Relaxed crystal structures

Ti2Sn3 (P4/m), relaxed in r2SCAN:
{"group": "P4/m", "cell": {"a": 7.185, "c": 4.025}, "sites": [["Ti", "4j", 0.3507, 0.1952, 0], ["Sn", "1a", 0, 0, 0], ["Sn", "1d", 0.5, 0.5, 0.5], ["Sn", "4k", 0.1072, 0.3311, 0.5]]}

Ti2Sn3 (P4/m), relaxed in PBEsol:
{"group": "P4/m", "cell": {"a": 7.128, "c": 3.959}, "sites": [["Ti", "4j", 0.3538, 0.1974, 0], ["Sn", "1a", 0, 0, 0], ["Sn", "1d", 0.5, 0.5, 0.5], ["Sn", "4k", 0.1064, 0.3302, 0.5]]}

Ti2Nb3 (I4/mmm), relaxed in PBEsol:
{"group": "I4/mmm", "cell": {"a": 3.258, "c": 15.986}, "sites": [["Ti", "4e", 0, 0, 0.4003], ["Nb", "2a", 0, 0, 0], ["Nb", "4e", 0, 0, 0.2015]]}
